Relaxed structures: amorphous Ta60Nb23La17 oxide

A learned potential made each cell by melting and quenching, and DFT then relaxed it at 0 K.

A cell of the glass, with its volume free (La5Nb7O70Ta18), relaxed in r2SCAN+rVV10:
100
Lattice="11.2413 0 0 0 11.2413 0 0 0 11.2413" pbc="T T T"
O 2.067 10.38 0.03
Ta 8.266 10.745 0.118
O 10.29 11.097 0.092
O 4.486 4.903 0.484
O 2.412 3.266 0.602
O 7.588 5.162 0.559
Ta 4.367 2.78 0.743
Ta 7.793 3.056 0.694
O 9.413 7.139 0.695
Ta 0.531 3.382 0.906
O 2.583 7.234 0.934
O 8.042 1.203 0.988
La 4.141 9.649 1.038
O 4.424 0.878 1.171
O 0.143 8.838 1.43
O 9.562 3.543 1.453
O 0.389 1.687 1.8
O 6.234 3.315 1.825
O 0.591 5.159 1.759
O 8.526 9.784 1.779
O 5.935 7.94 2.117
O 5.97 10.68 2.483
La 5.567 5.551 2.586
Ta 1.841 6.553 2.566
O 3.908 2.672 2.684
La 9.45 5.613 2.693
O 3.178 5.331 2.818
Nb 10.095 9.081 2.884
Nb 6.91 9.166 3.15
O 10.615 10.815 3.051
Ta 4.61 0.898 3.212
O 11.149 7.225 3.223
O 2.767 8.165 3.264
O 8.532 7.98 3.408
O 3.582 10.559 3.354
Ta 11.154 1.424 3.625
O 7.516 5.409 3.957
O 9.368 1.765 4.128
O 0.687 3.022 4.092
O 6.123 1.305 4.281
O 7.947 10.549 4.415
O 5.171 4.5 4.643
O 1.625 6.124 4.608
O 5.621 8.947 4.555
La 2.8 3.851 4.789
Nb 3.735 8.884 4.782
O 10.594 8.946 4.829
O 3.551 1.461 4.874
O 0.814 0.334 5.04
Ta 7.831 1.056 5.031
Ta 0.221 7.187 5.229
O 10.33 5.6 5.315
Ta 6.811 4.687 5.582
O 3.983 7.19 5.596
O 7.512 3.003 5.669
O 1.616 8.612 5.753
O 3.59 10.255 6.013
Nb 0.555 10.13 6.222
Ta 3.009 0.827 6.587
O 8.108 5.765 6.681
O 8.092 0.726 6.879
O 1.945 2.324 6.901
O 2.986 4.831 6.895
O 5.719 5.318 7.065
O 10.88 7.258 7.134
Ta 9.829 5.396 7.233
O 10.178 9.937 7.16
Ta 4.145 6.266 7.29
O 9.527 3.531 7.498
O 1.604 10.91 7.522
O 4.427 1.255 7.672
O 0.469 5.071 7.992
O 2.364 7.301 8.001
O 7.115 9.594 7.974
O 4.95 7.952 8.055
Nb 8.762 10.521 8.244
O 6.605 2.474 8.255
Nb 8.502 2.286 8.496
O 9.783 0.919 8.721
Nb 0.847 6.837 8.794
La 2.097 3.568 8.877
O 4.072 5.494 9.15
O 9.577 6.021 9.149
Ta 5.497 1.314 9.324
Ta 5.898 8.929 9.298
O 4.99 10.664 9.538
O 7.489 0.555 9.619
O 0.35 8.445 9.735
O 9.057 9.625 9.844
O 7.13 7.484 9.899
O 3.891 2.193 10.068
O 8.482 3.22 10.118
O 1.756 5.836 10.189
O 0.172 3.316 10.389
Ta 8.427 6.402 10.617
O 4.558 7.91 10.61
Ta 3.605 6.279 10.78
O 6.078 2.455 10.869
Ta 0.366 9.791 11.098
O 6.667 9.758 11.127

A cell of the glass, with its volume free (La5Nb7O70Ta18), relaxed in r2SCAN+rVV10:
100
Lattice="11.3401 0 0 0 11.3401 0 0 0 11.3401" pbc="T T T"
Ta 6.004 5.166 0.114
O 0.141 7.951 0.054
O 1.483 1.944 0.247
O 0.724 4.651 0.176
O 8.366 0.678 0.638
O 4.297 5.258 0.646
La 4.399 9.677 0.919
O 6.942 6.56 0.963
Nb 1.385 0.138 1.193
O 9.612 9.28 1.239
Ta 6.553 1.606 1.326
O 6.651 3.73 1.376
Ta 0.893 3.307 1.481
O 6.204 11.134 1.668
Nb 8.273 10.321 1.889
O 2.774 3.48 1.957
Ta 11.315 8.299 2.045
O 3.209 0.274 2.05
O 10.34 3.295 2.095
O 10.45 6.515 2.116
O 1.759 7.833 2.205
O 0.504 10.224 2.21
O 7.134 8.872 2.27
O 5.059 2.072 2.564
La 3.186 6.06 2.596
O 4.932 7.666 2.562
O 1.137 1.618 2.739
O 7.742 1.979 2.842
O 8.166 5.421 2.781
Ta 6.747 7.089 2.791
Nb 3.286 1.935 3.072
O 0.787 4.583 3.103
Ta 10.051 4.97 3.108
Nb 7.242 3.739 3.441
O 8.926 10.878 3.433
O 5.789 5.455 3.613
O 10.66 8.477 3.892
La 10.179 1.435 4.193
O 8.939 3.676 4.281
O 7.999 7.494 4.339
O 3.033 3.573 4.461
O 1.668 6.243 4.597
O 3.285 0.896 4.697
O 10.268 5.825 4.843
O 6.201 3.408 4.937
Ta 1.429 4.32 5.035
Ta 9.653 7.571 5.242
O 0.171 3.028 5.314
O 4.028 6.551 5.493
Nb 5.32 5.06 5.612
O 0.691 11.156 5.609
O 2.236 9.1 5.831
O 9.05 1.511 6.172
Ta 2.316 7.21 6.161
Ta 2.53 0.232 6.282
O 0.294 7.62 6.338
O 9.837 9.597 6.345
O 6.613 5.868 6.509
Ta 0.436 9.533 6.735
O 1.953 4.957 6.794
O 4.418 4.071 6.907
O 8.909 7.378 7.04
O 4.024 10.765 7.129
O 2.372 1.821 7.215
O 7.168 9.668 7.616
O 7.245 3.24 7.678
Ta 9.019 2.367 7.771
O 1.526 10.568 7.912
O 2.609 7.348 8.006
O 6.039 0.746 8.135
Ta 8.892 9.151 8.091
Ta 2.952 3.859 8.188
O 9.848 4.043 8.156
O 4.979 8.338 8.187
Ta 5.443 10.224 8.301
La 7.816 5.654 8.489
O 10.947 8.852 8.548
O 10.441 1.222 8.612
Ta 6.085 2.362 9.073
O 4.153 2.61 9.092
O 1.256 3.413 9.053
O 0.422 6.079 9.099
O 3.42 5.255 9.26
Nb 4.068 7.139 9.334
La 1.439 1.001 9.411
O 8.079 1.737 9.413
O 8.751 7.837 9.49
O 9.009 10.513 9.478
O 5.827 6.402 9.842
Nb 10.994 4.32 9.897
Ta 10.685 7.362 9.865
O 6.653 4.061 10.006
O 5.228 10.278 10.113
Ta 9.533 0.764 10.373
O 9.673 5.669 10.372
O 10.274 2.748 10.639
O 5.93 1.705 10.904
O 3.579 7.938 10.855
O 11.116 0.154 11.195
O 2.357 10.681 11.192

A cell of the glass, with its volume free (La5Nb7O70Ta18), relaxed in r2SCAN+rVV10:
100
Lattice="11.3996 0 0 0 11.3996 0 0 0 11.3996" pbc="T T T"
O 11.004 1.295 0.09
Ta 1.975 10.191 0.123
O 8.139 0.862 0.209
O 5.327 1.64 0.223
O 7.989 6.276 0.236
La 5.922 10.624 0.336
O 2.263 8.436 0.392
Ta 3.517 2.025 0.512
O 0.817 3.718 0.461
O 3.551 11.106 0.482
O 3.512 3.832 0.722
Ta 9.914 6.366 0.701
O 9.921 8.28 0.83
O 4.881 8.226 1.123
Nb 1.92 5.177 1.229
O 0.619 10.576 1.346
O 0.346 6.172 1.377
O 7.542 3.055 1.697
O 3.359 6.368 1.879
Ta 8.285 1.162 2.142
O 2.632 1.679 2.13
O 9.341 5.305 2.2
Nb 10.541 9.391 2.258
O 9.648 11.235 2.308
O 6.731 0.155 2.493
O 9.822 2.506 2.496
La 0.252 1.221 2.868
O 1.66 4.118 2.993
Ta 4.615 7.483 2.994
O 0.46 8.423 2.991
Ta 8.627 3.88 3.189
O 6.498 8.06 3.262
O 4.542 3.371 3.369
O 9.432 8.935 3.725
O 3.605 8.752 3.773
Nb 2.813 3.009 3.92
O 7.891 1.877 3.971
O 7.055 4.622 4.01
O 4.702 0.278 4.224
O 4.737 6.02 4.182
O 0.295 10.517 4.203
O 2.046 1.452 4.568
Ta 6.413 0.721 4.684
O 9.617 4.282 4.789
O 11.121 6.955 4.776
Nb 7.435 8.537 4.817
O 7.439 10.448 4.821
Ta 5.446 4.28 4.888
La 2.801 10.632 4.936
Nb 11.19 8.861 5.011
O 10.728 1.725 5.055
O 5.891 2.509 5.382
O 8.452 6.89 5.362
O 3.106 3.91 5.63
Ta 9.997 5.847 5.74
O 6.038 8.39 5.931
O 1.268 8.844 6.189
O 0.521 5.08 6.27
O 9.874 8.974 6.423
O 6.193 0.374 6.661
O 5.575 4.887 6.704
Ta 10.732 1.625 6.841
O 1.22 2.407 7.048
O 0.529 11.301 7.036
O 9.167 0.521 7.133
Ta 1.763 4.154 7.157
O 3.21 10.144 7.3
O 9.863 3.277 7.5
O 9.931 6.014 7.628
O 7.725 9.704 7.746
Ta 1.401 9.965 7.89
Nb 7.422 0.208 8.019
O 3.163 5.175 8.13
La 5.285 9.138 8.062
Ta 9.517 9.096 8.341
O 6.116 6.851 8.387
Nb 5.002 5.17 8.455
O 11.385 8.818 8.598
Ta 9.732 4.593 8.914
O 11.071 1.391 8.997
O 0.614 4.075 8.974
O 8.004 1.691 9.183
O 5.321 3.578 9.21
O 7.919 4.954 9.288
O 8.787 7.683 9.263
O 6.151 11.094 9.354
O 9.402 10.617 9.58
O 3.814 8.223 9.663
O 1.621 10.543 9.722
Ta 7.139 6.968 10.065
Ta 9.588 1.032 10.21
Ta 0.571 2.687 10.332
O 9.766 3.14 10.324
O 2.302 1.894 10.404
O 10.374 5.726 10.434
O 6.577 8.656 10.457
O 5.326 6.015 10.589
La 6.971 3.22 10.848
O 2.452 5.896 10.925
Ta 3.824 7.208 11.199

A cell of the glass, with its volume free (La5Nb7O70Ta18), relaxed in r2SCAN+rVV10:
100
Lattice="11.3708 0 0 0 11.3708 0 0 0 11.3708" pbc="T T T"
O 10.986 0.343 0.208
O 6.954 8.165 0.285
Ta 2.996 10.764 0.313
O 6.341 11.127 0.341
O 1.805 6.422 0.416
O 10.794 7.912 0.534
Ta 3.54 5.967 0.756
Ta 11.178 6.063 0.821
Ta 0.565 1.845 1.033
O 3.473 4.049 1.081
Nb 7.628 6.568 1.151
O 10.29 2.829 1.254
O 2.024 0.592 1.403
La 8.7 0.906 1.368
O 6.634 2.626 1.414
O 6.136 5.652 1.363
O 9.386 5.64 1.572
O 4.166 7.629 1.555
O 9.71 9.939 1.606
O 4.047 10.469 1.955
O 0.486 5.31 2.336
O 1.403 2.86 2.621
O 8.021 7.752 2.682
O 10.947 0.993 2.838
O 3.38 5.707 2.88
Nb 3.013 3.714 2.95
Nb 9.42 8.918 3.11
O 6.397 0.525 3.178
O 4.428 2.609 3.158
Ta 6.542 2.577 3.277
O 8.401 2.281 3.381
La 10.255 3.874 3.358
Ta 3.721 7.569 3.42
O 2.057 8.329 3.498
Ta 5.036 10.66 3.502
O 10.658 7.579 3.573
O 6.814 4.404 4.045
O 5.163 8.785 3.971
O 8.47 10.207 4.106
O 11.106 9.991 4.171
Ta 11.249 0.558 4.591
O 4.013 11.24 4.841
O 2.711 4.145 4.94
Ta 0.59 8.336 4.902
O 6.108 2.314 5.214
O 3.784 6.794 5.212
O 1.571 0.473 5.26
O 11.024 2.432 5.256
O 1.069 6.54 5.555
O 9.112 4.003 5.674
O 9.657 0.5 5.824
Ta 7.178 4.101 5.907
O 7.413 8.684 5.998
O 1.745 9.29 6.011
Ta 8.157 10.345 6.031
Ta 2.511 5.509 6.163
O 10.436 8.501 6.167
O 6.664 0.015 6.316
Nb 2.828 10.833 6.608
Ta 9.724 2.352 6.761
O 7.091 5.716 6.795
La 5.466 7.832 6.808
Ta 5.715 1.667 7.017
O 7.783 2.539 7.008
O 3.905 1.247 7.145
O 5.511 3.64 7.196
O 4.138 9.682 7.173
O 3.922 5.854 7.474
O 1.556 4.746 7.692
O 8.984 10.112 7.762
O 11.08 3.067 7.935
Nb 10.099 8.431 8.011
O 1.806 11.294 8.049
O 11.155 6.771 8.167
O 9.401 1.162 8.305
O 9.288 4.861 8.337
O 8.57 7.544 8.462
Ta 11.163 4.96 8.636
O 6.351 1.135 8.735
La 2.087 2.056 8.839
Ta 4.884 4.895 8.843
O 6.014 6.714 8.865
Nb 7.741 5.845 9
O 6.753 9.999 9.148
Ta 8.146 0.199 9.298
O 3.993 3.348 9.39
O 11.058 9.265 9.386
O 6.604 4.282 9.507
O 4.179 5.808 10.384
O 3.536 0.742 10.529
O 11.205 5.082 10.498
O 9.047 10.416 10.536
O 8.032 1.529 10.61
O 8.284 6.112 10.721
La 5.612 2.135 10.823
O 4.19 9.416 10.755
Ta 6.045 9.567 10.806
O 1.221 2.605 10.869
Nb 10.838 9.786 11.221
O 1.391 9.82 11.327

A cell of the glass, with its volume free (La5Nb7O70Ta18), relaxed in r2SCAN+rVV10:
100
Lattice="11.2497 0 0 0 11.2497 0 0 0 11.2497" pbc="T T T"
O 5.817 8.42 0.035
O 7.225 11.052 0.109
O 3.654 6.766 0.281
O 1.092 7.18 0.588
Ta 7.111 9.132 1.14
Ta 6.003 1.143 1.208
Ta 9.441 2.791 1.236
O 3.225 9.488 1.229
O 1.375 0.982 1.274
O 10.064 4.683 1.256
O 7.258 5.532 1.367
Ta 2.588 7.627 1.493
O 5.872 3.06 1.636
O 9.508 7.498 1.891
O 5.888 10.426 1.946
O 7.824 1.38 2.042
O 0.492 9.735 2.225
O 8.719 9.99 2.237
O 4.428 0.952 2.273
Nb 8.895 5.753 2.258
O 10.286 1.479 2.379
O 6.713 7.919 2.546
O 2.481 6.111 2.746
O 8.379 3.746 2.775
Nb 0.732 0.31 2.89
Ta 4.064 10.353 2.917
O 4.943 5.332 3.032
Ta 6.496 4.062 3.101
Ta 10.243 8.853 3.101
O 4.104 8.241 3.173
Ta 8.774 0.432 3.442
O 2.409 11.005 3.617
Ta 5.489 7.065 3.781
O 0.318 7.614 3.87
O 7.222 5.806 3.976
O 10.397 10.718 4.011
O 9.623 5.836 4.118
O 0.946 4.423 4.256
Ta 2.926 5.079 4.264
O 7.249 0.067 4.432
O 0.833 1.605 4.38
O 3.58 3.39 4.353
O 9.073 8.455 4.547
O 6.414 2.961 4.591
O 4.684 10.389 4.643
O 9.03 1.899 4.693
Nb 0.122 6.136 5.052
O 4.243 6.284 5.275
O 6.428 7.746 5.26
Nb 8.265 6.928 5.505
Ta 0.314 2.907 5.691
La 3.57 1.45 5.806
Ta 7.394 1.717 5.806
O 1.945 6.013 5.771
O 10.675 4.546 6.29
O 5.778 0.992 6.449
O 10.365 7.024 6.389
La 6.255 9.882 6.42
O 1.856 2.944 6.573
O 8.374 0.114 6.675
O 8.288 5.622 6.765
O 11.236 10.231 6.753
O 10.613 1.816 6.954
Nb 3.339 7.089 7.038
O 1.849 8.268 7.009
O 8.015 8.258 7.036
O 7.829 2.75 7.291
O 4.565 8.386 7.34
O 3.008 10.9 7.352
Ta 10.023 0.127 7.573
Ta 1.589 9.938 7.935
Ta 10.072 5.704 7.965
O 4.023 2.293 8.122
O 0.553 5.63 8.541
O 3.394 6.146 8.584
O 9.458 9.88 8.828
O 0.47 0.201 8.946
Nb 7.822 8.203 8.927
O 6.626 9.719 8.862
O 9.483 7.1 9.033
O 9.354 4.281 9.095
O 8.872 1.074 9.19
Nb 8.036 3.004 9.188
O 6.713 6.814 9.192
O 6.463 3.788 9.479
O 2.25 9.216 9.515
Ta 3.671 2.32 9.865
O 1.718 2.787 9.953
La 4.337 9.858 10.092
O 2.756 0.591 10.34
La 1.835 5.377 10.342
Ta 8.919 10.786 10.411
Ta 0.877 1.155 10.639
O 3.87 4.041 10.643
O 5.181 1.3 10.761
La 5.631 5.612 10.811
O 8.429 8.887 10.907
O 10.823 2.52 11.222
O 8.129 2.62 11.166
O 10.486 11.206 11.24

A cell of the glass, with its volume free (La5Nb7O70Ta18), relaxed in r2SCAN+rVV10:
100
Lattice="11.2248 0 0 0 11.2248 0 0 0 11.2248" pbc="T T T"
O 7.659 0.894 0.257
Ta 6.019 1.899 0.3
O 6.755 3.646 0.251
O 1 7.443 0.412
O 5.347 11.134 0.447
Ta 2.775 7.782 0.514
Ta 7.192 10.275 0.462
O 5.872 6.384 0.71
O 1.937 0.335 0.903
O 8.797 9.12 0.892
O 11.17 2.445 1.177
O 3.238 6.318 1.647
O 0.649 4.715 1.846
O 4.469 4.05 1.949
Ta 0.815 0.976 2.239
O 6.03 1.962 2.246
Ta 5.086 5.829 2.211
O 8.82 3.237 2.434
O 2.636 8.636 2.402
O 7.261 10.343 2.38
O 10.444 11.05 2.428
O 2.314 2.273 2.562
Ta 9.265 9.538 2.8
Nb 10.615 3.84 2.973
O 6.769 5.165 2.991
O 9.593 5.637 2.973
O 10.641 8.332 2.997
La 0.982 6.649 3.119
O 4.971 7.451 3.271
O 7.949 7.904 3.285
Ta 7.27 2.899 3.415
Nb 3.652 3.182 3.451
O 11.031 2.15 3.73
O 1.446 0.161 3.942
Nb 3.72 8.746 3.93
O 4.199 10.57 3.897
Nb 8.134 6.26 3.962
O 2.894 4.677 4.079
O 7.827 1.44 4.391
O 5.475 3.327 4.393
O 0.156 4.669 4.485
O 8.854 10.143 4.582
O 2.591 7.271 4.79
La 6.494 10.744 4.778
O 7.924 4.071 4.964
O 2.97 2.181 5.143
La 10.265 0.687 5.338
Ta 2.65 0.286 5.465
O 6.759 6.272 5.529
O 9.284 6.743 5.499
O 5.243 8.623 5.534
O 2.64 9.5 5.565
Ta 6.338 4.164 6.094
La 1.847 4.054 6.217
O 4.39 0.284 6.405
O 4.706 5.215 6.412
O 0.811 6.516 6.595
Ta 5.38 7.074 6.589
Ta 2.126 7.951 6.62
O 1.297 0.235 6.72
O 6.063 2.426 6.706
O 0.119 2.516 6.737
Ta 10.189 6.327 7.047
O 8.919 1.634 7.299
O 9.892 10.211 7.362
O 6.884 11.144 7.405
O 3.623 7.421 7.489
O 10.138 4.588 7.597
O 7.164 4.554 7.752
O 1.173 9.018 7.78
Ta 5.28 1.116 7.913
O 3.796 2.423 8.243
O 6.212 7.451 8.201
Nb 10.27 2.694 8.257
O 2.52 4.81 8.326
Nb 8.602 11.129 8.293
O 9.746 7.41 8.419
Ta 0.457 10.588 8.728
O 10.341 0.775 9.109
O 4.551 11.142 9.188
O 6.309 2.162 9.412
O 1.978 0.165 9.487
O 0.478 2.899 9.538
Ta 3.571 3.874 9.459
O 8.909 3.347 9.574
O 5.177 4.856 9.573
Ta 7.243 4.144 9.654
O 8.135 10.24 9.836
O 11.124 9.518 10.048
O 7.548 6 10.079
Nb 5.822 7.073 10.092
O 3.917 7.119 10.297
O 10.714 5.272 10.713
La 9.96 7.545 10.712
Ta 3.428 0.114 10.77
O 6.287 8.697 10.804
O 4.095 2.028 10.978
O 2.41 4.199 10.97
Ta 0.564 3.888 11.176
O 3.311 9.519 11.197
